Relaxed structures from a DFT study of SiF4 adsorbed on Si-terminated CoSi2(111)

They can include metastable forms and reference structures, such as a clean host or a free molecule. Learned potentials proposed many of the starting structures, and made any amorphous part.

A slab (Co36F4Si73), relaxed in rev-vdW-DF2 with the first 54 atoms held:
113
Lattice="11.3475 0 0 -5.6737 9.8272 0 0 0 30" pbc="T T F"
Si 0 2.184 6
Si 3.783 2.184 6
Si 7.565 2.184 6
Si -1.891 5.46 6
Si 1.891 5.46 6
Si 5.674 5.46 6
Si -3.782 8.735 6
Si 0 8.735 6
Si 3.783 8.735 6
Co 1.891 1.092 6.772
Co 5.674 1.092 6.772
Co 9.456 1.092 6.772
Co 0 4.368 6.772
Co 3.783 4.368 6.772
Co 7.565 4.368 6.772
Co -1.891 7.643 6.772
Co 1.891 7.643 6.772
Co 5.674 7.643 6.772
Si 0 0 7.544
Si 3.783 0 7.544
Si 7.565 0 7.544
Si -1.891 3.276 7.544
Si 1.891 3.276 7.544
Si 5.674 3.276 7.544
Si -3.783 6.552 7.544
Si 0 6.552 7.544
Si 3.783 6.552 7.544
Si 1.891 1.092 9.088
Si 5.674 1.092 9.088
Si 9.456 1.092 9.088
Si 0 4.368 9.088
Si 3.783 4.368 9.088
Si 7.565 4.368 9.088
Si -1.891 7.643 9.088
Si 1.891 7.643 9.088
Si 5.674 7.643 9.088
Co 0 0 9.861
Co 3.783 0 9.861
Co 7.565 0 9.861
Co -1.891 3.276 9.861
Co 1.891 3.276 9.861
Co 5.674 3.276 9.861
Co -3.783 6.552 9.861
Co 0 6.552 9.861
Co 3.783 6.552 9.861
Si 0 2.184 10.633
Si 3.783 2.184 10.633
Si 7.565 2.184 10.633
Si -1.891 5.46 10.633
Si 1.891 5.46 10.633
Si 5.674 5.46 10.633
Si -3.782 8.735 10.633
Si 0 8.735 10.633
Si 3.783 8.735 10.633
Si -1.855 3.255 12.193
Si 1.927 3.254 12.193
Si 5.709 3.255 12.193
Si -3.747 6.531 12.193
Si 0.035 6.53 12.193
Si 3.818 6.53 12.193
Si -5.638 9.806 12.193
Si -1.856 9.806 12.193
Si 1.927 9.806 12.193
Co 0.033 2.165 12.938
Co 3.815 2.165 12.938
Co 7.597 2.165 12.938
Co -1.859 5.44 12.938
Co 1.924 5.44 12.937
Co 5.706 5.44 12.938
Co -3.75 8.716 12.938
Co 0.032 8.716 12.937
Co 3.815 8.716 12.937
Si 1.918 1.076 13.715
Si 5.701 1.076 13.713
Si 9.483 1.076 13.713
Si 0.027 4.351 13.713
Si 3.81 4.351 13.713
Si 7.592 4.352 13.713
Si -1.864 7.627 13.713
Si 1.918 7.627 13.711
Si 5.701 7.627 13.713
Si 0.029 2.166 15.256
Si 3.81 2.166 15.256
Si 7.593 2.168 15.255
Si -1.864 5.442 15.255
Si 1.919 5.442 15.256
Si 5.703 5.442 15.255
Si -3.754 8.719 15.256
Si 0.027 8.719 15.256
Si 3.811 8.719 15.256
Co 1.918 1.076 16.018
Co 5.7 1.076 16.015
Co 9.483 1.076 16.015
Co 0.026 4.351 16.015
Co 3.809 4.351 16.015
Co 7.592 4.352 16.016
Co -1.865 7.627 16.015
Co 1.918 7.627 16.013
Co 5.701 7.627 16.015
Si -1.87 3.263 16.696
Si 1.912 3.264 16.698
Si 5.695 3.263 16.696
Si -3.761 6.539 16.696
Si 0.021 6.538 16.689
Si 3.804 6.538 16.69
Si -5.654 9.814 16.698
Si -1.869 9.814 16.698
Si 1.912 9.815 16.69
F 1.899 6.13 19.823
F 0.612 8.363 19.82
F 3.19 8.361 19.833
Si 1.898 7.617 20.34
F 1.89 7.615 21.913

A slab (Co36F4Si73), relaxed in rev-vdW-DF2 with the first 54 atoms held:
113
Lattice="11.3475 0 0 -5.6737 9.8272 0 0 0 30" pbc="T T F"
Si 0 2.184 6
Si 3.783 2.184 6
Si 7.565 2.184 6
Si -1.891 5.46 6
Si 1.891 5.46 6
Si 5.674 5.46 6
Si -3.782 8.735 6
Si 0 8.735 6
Si 3.783 8.735 6
Co 1.891 1.092 6.772
Co 5.674 1.092 6.772
Co 9.456 1.092 6.772
Co 0 4.368 6.772
Co 3.783 4.368 6.772
Co 7.565 4.368 6.772
Co -1.891 7.643 6.772
Co 1.891 7.643 6.772
Co 5.674 7.643 6.772
Si 0 0 7.544
Si 3.783 0 7.544
Si 7.565 0 7.544
Si -1.891 3.276 7.544
Si 1.891 3.276 7.544
Si 5.674 3.276 7.544
Si -3.783 6.552 7.544
Si 0 6.552 7.544
Si 3.783 6.552 7.544
Si 1.891 1.092 9.088
Si 5.674 1.092 9.088
Si 9.456 1.092 9.088
Si 0 4.368 9.088
Si 3.783 4.368 9.088
Si 7.565 4.368 9.088
Si -1.891 7.643 9.088
Si 1.891 7.643 9.088
Si 5.674 7.643 9.088
Co 0 0 9.861
Co 3.783 0 9.861
Co 7.565 0 9.861
Co -1.891 3.276 9.861
Co 1.891 3.276 9.861
Co 5.674 3.276 9.861
Co -3.783 6.552 9.861
Co 0 6.552 9.861
Co 3.783 6.552 9.861
Si 0 2.184 10.633
Si 3.783 2.184 10.633
Si 7.565 2.184 10.633
Si -1.891 5.46 10.633
Si 1.891 5.46 10.633
Si 5.674 5.46 10.633
Si -3.782 8.735 10.633
Si 0 8.735 10.633
Si 3.783 8.735 10.633
Si -1.855 3.255 12.193
Si 1.927 3.255 12.193
Si 5.709 3.255 12.193
Si -3.746 6.53 12.193
Si 0.036 6.53 12.193
Si 3.818 6.53 12.193
Si -5.638 9.806 12.193
Si -1.856 9.806 12.193
Si 1.927 9.806 12.193
Co 0.032 2.165 12.938
Co 3.815 2.165 12.937
Co 7.598 2.165 12.937
Co -1.858 5.44 12.938
Co 1.924 5.44 12.938
Co 5.706 5.441 12.938
Co -3.75 8.716 12.937
Co 0.033 8.716 12.937
Co 3.815 8.716 12.938
Si 1.918 1.076 13.712
Si 5.701 1.076 13.711
Si 9.484 1.076 13.713
Si 0.027 4.352 13.715
Si 3.81 4.352 13.713
Si 7.592 4.352 13.713
Si -1.864 7.627 13.713
Si 1.919 7.627 13.713
Si 5.701 7.627 13.713
Si 0.028 2.168 15.256
Si 3.81 2.168 15.255
Si 7.594 2.167 15.256
Si -1.862 5.442 15.256
Si 1.919 5.442 15.256
Si 5.702 5.444 15.255
Si -3.755 8.718 15.255
Si 0.029 8.718 15.255
Si 3.812 8.718 15.255
Co 1.918 1.076 16.014
Co 5.7 1.076 16.013
Co 9.483 1.076 16.015
Co 0.027 4.352 16.018
Co 3.809 4.352 16.015
Co 7.592 4.352 16.015
Co -1.865 7.627 16.015
Co 1.918 7.627 16.015
Co 5.701 7.628 16.016
Si -1.871 3.262 16.698
Si 1.914 3.262 16.698
Si 5.695 3.263 16.69
Si -3.761 6.539 16.696
Si 0.022 6.54 16.698
Si 3.804 6.539 16.696
Si -5.652 9.814 16.696
Si -1.87 9.814 16.689
Si 1.913 9.814 16.69
F 4.377 1.812 19.819
F 6.955 1.805 19.837
F -0.014 9.403 19.826
Si 5.66 1.064 20.342
F 5.648 1.062 21.916

A slab (Co36F4Si73), relaxed in rev-vdW-DF2 with the first 54 atoms held:
113
Lattice="11.3475 0 0 -5.6737 9.8272 0 0 0 30" pbc="T T F"
Si 0 2.184 6
Si 3.783 2.184 6
Si 7.565 2.184 6
Si -1.891 5.46 6
Si 1.891 5.46 6
Si 5.674 5.46 6
Si -3.782 8.735 6
Si 0 8.735 6
Si 3.783 8.735 6
Co 1.891 1.092 6.772
Co 5.674 1.092 6.772
Co 9.456 1.092 6.772
Co 0 4.368 6.772
Co 3.783 4.368 6.772
Co 7.565 4.368 6.772
Co -1.891 7.643 6.772
Co 1.891 7.643 6.772
Co 5.674 7.643 6.772
Si 0 0 7.544
Si 3.783 0 7.544
Si 7.565 0 7.544
Si -1.891 3.276 7.544
Si 1.891 3.276 7.544
Si 5.674 3.276 7.544
Si -3.783 6.552 7.544
Si 0 6.552 7.544
Si 3.783 6.552 7.544
Si 1.891 1.092 9.088
Si 5.674 1.092 9.088
Si 9.456 1.092 9.088
Si 0 4.368 9.088
Si 3.783 4.368 9.088
Si 7.565 4.368 9.088
Si -1.891 7.643 9.088
Si 1.891 7.643 9.088
Si 5.674 7.643 9.088
Co 0 0 9.861
Co 3.783 0 9.861
Co 7.565 0 9.861
Co -1.891 3.276 9.861
Co 1.891 3.276 9.861
Co 5.674 3.276 9.861
Co -3.783 6.552 9.861
Co 0 6.552 9.861
Co 3.783 6.552 9.861
Si 0 2.184 10.633
Si 3.783 2.184 10.633
Si 7.565 2.184 10.633
Si -1.891 5.46 10.633
Si 1.891 5.46 10.633
Si 5.674 5.46 10.633
Si -3.782 8.735 10.633
Si 0 8.735 10.633
Si 3.783 8.735 10.633
Si -1.856 3.255 12.193
Si 1.927 3.255 12.193
Si 5.71 3.255 12.193
Si -3.747 6.53 12.193
Si 0.036 6.531 12.193
Si 3.819 6.531 12.193
Si -5.638 9.806 12.193
Si -1.855 9.806 12.193
Si 1.927 9.807 12.193
Co 0.033 2.165 12.937
Co 3.816 2.165 12.937
Co 7.598 2.165 12.938
Co -1.859 5.441 12.938
Co 1.924 5.441 12.937
Co 5.707 5.441 12.938
Co -3.75 8.716 12.937
Co 0.033 8.716 12.938
Co 3.815 8.716 12.938
Si 1.919 1.076 13.711
Si 5.702 1.076 13.713
Si 9.484 1.076 13.713
Si 0.027 4.352 13.713
Si 3.81 4.352 13.713
Si 7.593 4.352 13.715
Si -1.864 7.627 13.713
Si 1.919 7.628 13.713
Si 5.701 7.627 13.713
Si 0.028 2.168 15.255
Si 3.812 2.168 15.256
Si 7.594 2.168 15.256
Si -1.863 5.443 15.256
Si 1.92 5.444 15.255
Si 5.703 5.443 15.256
Si -3.754 8.718 15.256
Si 0.03 8.718 15.255
Si 3.811 8.718 15.255
Co 1.919 1.076 16.013
Co 5.701 1.076 16.015
Co 9.483 1.076 16.015
Co 0.027 4.353 16.015
Co 3.81 4.353 16.015
Co 7.592 4.352 16.018
Co -1.864 7.627 16.015
Co 1.918 7.628 16.016
Co 5.701 7.627 16.015
Si -1.868 3.263 16.698
Si 1.913 3.264 16.689
Si 5.695 3.263 16.698
Si -3.761 6.54 16.698
Si 0.022 6.539 16.696
Si 3.804 6.539 16.696
Si -5.652 9.814 16.69
Si -1.869 9.814 16.69
Si 1.913 9.815 16.696
F 0.623 1.852 19.821
F 3.201 1.854 19.824
F -3.76 9.447 19.836
Si 1.912 1.111 20.341
F 1.91 1.121 21.915

A slab (Co36F4Si73), relaxed in rev-vdW-DF2 with the first 54 atoms held:
113
Lattice="11.3475 0 0 -5.6737 9.8272 0 0 0 30" pbc="T T F"
Si 0 2.184 6
Si 3.783 2.184 6
Si 7.565 2.184 6
Si -1.891 5.46 6
Si 1.891 5.46 6
Si 5.674 5.46 6
Si -3.782 8.735 6
Si 0 8.735 6
Si 3.783 8.735 6
Co 1.891 1.092 6.772
Co 5.674 1.092 6.772
Co 9.456 1.092 6.772
Co 0 4.368 6.772
Co 3.783 4.368 6.772
Co 7.565 4.368 6.772
Co -1.891 7.643 6.772
Co 1.891 7.643 6.772
Co 5.674 7.643 6.772
Si 0 0 7.544
Si 3.783 0 7.544
Si 7.565 0 7.544
Si -1.891 3.276 7.544
Si 1.891 3.276 7.544
Si 5.674 3.276 7.544
Si -3.783 6.552 7.544
Si 0 6.552 7.544
Si 3.783 6.552 7.544
Si 1.891 1.092 9.088
Si 5.674 1.092 9.088
Si 9.456 1.092 9.088
Si 0 4.368 9.088
Si 3.783 4.368 9.088
Si 7.565 4.368 9.088
Si -1.891 7.643 9.088
Si 1.891 7.643 9.088
Si 5.674 7.643 9.088
Co 0 0 9.861
Co 3.783 0 9.861
Co 7.565 0 9.861
Co -1.891 3.276 9.861
Co 1.891 3.276 9.861
Co 5.674 3.276 9.861
Co -3.783 6.552 9.861
Co 0 6.552 9.861
Co 3.783 6.552 9.861
Si 0 2.184 10.633
Si 3.783 2.184 10.633
Si 7.565 2.184 10.633
Si -1.891 5.46 10.633
Si 1.891 5.46 10.633
Si 5.674 5.46 10.633
Si -3.782 8.735 10.633
Si 0 8.735 10.633
Si 3.783 8.735 10.633
Si -1.855 3.254 12.193
Si 1.928 3.255 12.193
Si 5.711 3.255 12.193
Si -3.746 6.53 12.193
Si 0.037 6.53 12.193
Si 3.819 6.531 12.193
Si -5.637 9.806 12.193
Si -1.855 9.806 12.193
Si 1.928 9.806 12.193
Co 0.033 2.164 12.938
Co 3.816 2.165 12.938
Co 7.599 2.165 12.938
Co -1.858 5.44 12.937
Co 1.925 5.44 12.937
Co 5.707 5.44 12.938
Co -3.749 8.716 12.937
Co 0.034 8.716 12.937
Co 3.816 8.716 12.938
Si 1.92 1.076 13.713
Si 5.702 1.076 13.713
Si 9.485 1.076 13.715
Si 0.028 4.351 13.712
Si 3.811 4.351 13.713
Si 7.593 4.351 13.713
Si -1.863 7.627 13.711
Si 1.92 7.627 13.713
Si 5.702 7.627 13.713
Si 0.029 2.166 15.256
Si 3.813 2.168 15.255
Si 7.596 2.167 15.257
Si -1.861 5.442 15.256
Si 1.923 5.442 15.255
Si 5.704 5.442 15.256
Si -3.753 8.719 15.256
Si 0.031 8.719 15.255
Si 3.813 8.719 15.256
Co 1.92 1.076 16.015
Co 5.703 1.076 16.015
Co 9.485 1.076 16.018
Co 0.029 4.351 16.014
Co 3.811 4.351 16.016
Co 7.594 4.351 16.015
Co -1.862 7.627 16.014
Co 1.921 7.627 16.015
Co 5.702 7.627 16.015
Si -1.868 3.264 16.698
Si 1.915 3.263 16.696
Si 5.697 3.263 16.696
Si -3.759 6.538 16.691
Si 0.024 6.538 16.688
Si 3.806 6.539 16.696
Si -5.649 9.814 16.698
Si -1.868 9.814 16.69
Si 1.913 9.813 16.698
F -1.791 6.14 19.834
F -3.097 8.363 19.839
F -0.519 8.382 19.815
Si -1.798 7.63 20.344
F -1.783 7.635 21.917

A slab (Co36F4Si73), relaxed in rev-vdW-DF2 with the first 54 atoms held:
113
Lattice="11.3475 0 0 -5.6737 9.8272 0 0 0 30" pbc="T T F"
Si 0 2.184 6
Si 3.783 2.184 6
Si 7.565 2.184 6
Si -1.891 5.46 6
Si 1.891 5.46 6
Si 5.674 5.46 6
Si -3.782 8.735 6
Si 0 8.735 6
Si 3.783 8.735 6
Co 1.891 1.092 6.772
Co 5.674 1.092 6.772
Co 9.456 1.092 6.772
Co 0 4.368 6.772
Co 3.783 4.368 6.772
Co 7.565 4.368 6.772
Co -1.891 7.643 6.772
Co 1.891 7.643 6.772
Co 5.674 7.643 6.772
Si 0 0 7.544
Si 3.783 0 7.544
Si 7.565 0 7.544
Si -1.891 3.276 7.544
Si 1.891 3.276 7.544
Si 5.674 3.276 7.544
Si -3.783 6.552 7.544
Si 0 6.552 7.544
Si 3.783 6.552 7.544
Si 1.891 1.092 9.088
Si 5.674 1.092 9.088
Si 9.456 1.092 9.088
Si 0 4.368 9.088
Si 3.783 4.368 9.088
Si 7.565 4.368 9.088
Si -1.891 7.643 9.088
Si 1.891 7.643 9.088
Si 5.674 7.643 9.088
Co 0 0 9.861
Co 3.783 0 9.861
Co 7.565 0 9.861
Co -1.891 3.276 9.861
Co 1.891 3.276 9.861
Co 5.674 3.276 9.861
Co -3.783 6.552 9.861
Co 0 6.552 9.861
Co 3.783 6.552 9.861
Si 0 2.184 10.633
Si 3.783 2.184 10.633
Si 7.565 2.184 10.633
Si -1.891 5.46 10.633
Si 1.891 5.46 10.633
Si 5.674 5.46 10.633
Si -3.782 8.735 10.633
Si 0 8.735 10.633
Si 3.783 8.735 10.633
Si -1.855 3.255 12.193
Si 1.927 3.254 12.193
Si 5.71 3.255 12.193
Si -3.746 6.531 12.193
Si 0.036 6.53 12.193
Si 3.819 6.53 12.193
Si -5.637 9.806 12.193
Si -1.855 9.806 12.193
Si 1.927 9.806 12.193
Co 0.033 2.165 12.938
Co 3.815 2.164 12.938
Co 7.598 2.165 12.938
Co -1.858 5.44 12.938
Co 1.924 5.44 12.937
Co 5.707 5.44 12.938
Co -3.749 8.716 12.938
Co 0.033 8.716 12.937
Co 3.816 8.716 12.937
Si 1.919 1.076 13.715
Si 5.701 1.076 13.713
Si 9.484 1.076 13.713
Si 0.028 4.351 13.713
Si 3.81 4.351 13.713
Si 7.593 4.352 13.713
Si -1.864 7.627 13.713
Si 1.919 7.627 13.711
Si 5.702 7.627 13.713
Si 0.03 2.167 15.257
Si 3.811 2.166 15.256
Si 7.594 2.168 15.255
Si -1.863 5.442 15.255
Si 1.92 5.442 15.256
Si 5.704 5.442 15.255
Si -3.753 8.719 15.256
Si 0.028 8.719 15.255
Si 3.812 8.719 15.256
Co 1.919 1.076 16.018
Co 5.701 1.076 16.015
Co 9.484 1.076 16.015
Co 0.027 4.351 16.015
Co 3.81 4.351 16.015
Co 7.593 4.352 16.016
Co -1.864 7.627 16.015
Co 1.919 7.627 16.013
Co 5.702 7.627 16.015
Si -1.869 3.263 16.696
Si 1.913 3.264 16.698
Si 5.696 3.263 16.696
Si -3.76 6.539 16.696
Si 0.022 6.538 16.69
Si 3.805 6.538 16.689
Si -5.653 9.814 16.698
Si -1.868 9.814 16.698
Si 1.913 9.815 16.69
F 1.936 6.128 19.823
F 0.637 8.355 19.831
F 3.215 8.366 19.826
Si 1.93 7.615 20.341
F 1.934 7.611 21.915
